Relaxed crystal structures

K2SmP2S7 (C2), relaxed in r2SCAN+rVV10:
{"group": "C2", "cell": {"a": 22.518, "b": 6.699, "c": 8.478, "beta": 77.72}, "sites": [["K", "4c", 0.0258, 0, 0.2249], ["K", "4c", 0.1945, -0.033, 0.6376], ["Sm", "4c", 0.1558, 0.4849, 0.0489], ["P", "4c", 0.0307, 0.4969, 0.8794], ["P", "4c", 0.1998, 0.0302, 0.2269], ["S", "4c", 0.0233, 0.494, 0.2794], ["S", "4c", 0.0822, 0.2487, 0.8831], ["S", "4c", 0.0822, 0.7442, 0.8879], ["S", "4c", 0.218, 0.4859, 0.7148], ["S", "4c", 0.1439, 0.7929, 0.2938], ["S", "4c", 0.1586, 0.2762, 0.3414], ["S", "4c", 0.2164, 0.0915, 0.983]]}

AlPS4 (P-42c), relaxed in r2SCAN+rVV10:
{"group": "P-42c", "cell": {"a": 5.674, "c": 8.949}, "sites": [["Al", "2a", 0, 0, 0.25], ["P", "2b", 0.5, 0, 0.25], ["S", "8n", 0.2763, 0.2042, 0.1235]]}

BPS4 (I-4), relaxed in r2SCAN+rVV10:
{"group": "I-4", "cell": {"a": 5.284, "c": 8.032}, "sites": [["B", "2a", 0, 0, 0], ["P", "2d", 0, 0.5, 0.75], ["S", "8g", 0.2356, 0.21, 0.1207]]}

BPS3 (R-3), relaxed in r2SCAN+rVV10:
{"group": "R-3", "cell": {"a": 5.66, "c": 20.667}, "sites": [["B", "6c", 0, 0, 0.2842], ["P", "6c", 0, 0, 0.3782], ["S", "18f", 0.3588, 0.0155, 0.0845]]}

ThP2S6 (P42/m), relaxed in r2SCAN+rVV10:
{"group": "P4_2/m", "cell": {"a": 6.885, "c": 9.932}, "sites": [["Th", "2e", 0, 0, 0.25], ["P", "4j", 0.3501, 0.0632, 0], ["S", "4j", 0.1764, 0.8215, 0], ["S", "8k", 0.3252, 0.2205, 0.1694]]}

HfP2S6 (P42/m), relaxed in r2SCAN+rVV10:
{"group": "P4_2/m", "cell": {"a": 6.66, "c": 9.497}, "sites": [["Hf", "2e", 0, 0, 0.25], ["P", "4j", 0.3421, 0.0571, 0], ["S", "4j", 0.1574, 0.8149, 0], ["S", "8k", 0.3062, 0.2127, 0.1795]]}

BPSeS2 (P-1), relaxed in r2SCAN+rVV10:
{"group": "P-1", "cell": {"a": 5.84, "b": 5.824, "c": 7.715, "alpha": 90.3, "beta": 68.59, "gamma": 121.37}, "sites": [["B", "2i", 0.4215, 0.7217, 0.8552], ["P", "2i", 0.2429, 0.6272, 0.1326], ["S", "2i", 0.2026, 0.9347, 0.2517], ["S", "2i", 0.8218, 0.2652, 0.2518], ["Se", "2i", 0.5036, 0.5679, 0.2565]]}

B2AsPS6 (R3), relaxed in r2SCAN+rVV10:
{"group": "R3", "cell": {"a": 5.731, "c": 20.807}, "sites": [["B", "3a", 0, 0, 0.2845], ["P", "3a", 0, 0, 0.3793], ["B", "3a", 0, 0, 0.7222], ["As", "3a", 0, 0, 0.6234], ["S", "9b", 0.3623, 0.0125, 0.0875], ["S", "9b", 0.6426, 0.9674, 0.9154]]}

BPS4 (P21), relaxed in r2SCAN+rVV10:
{"group": "P2_1", "cell": {"a": 5.898, "b": 7.601, "c": 5.48, "beta": 79.1}, "sites": [["B", "2a", 0.8824, 0.986, 0.8542], ["P", "2a", 0.1142, 0.2592, 0.6449], ["S", "2a", 0.2128, 0.015, 0.7465], ["S", "2a", 0.7676, 0.2127, 0.7646], ["S", "2a", 0.236, 0.4796, 0.7921], ["S", "2a", 0.7585, 0.7789, 0.7301]]}
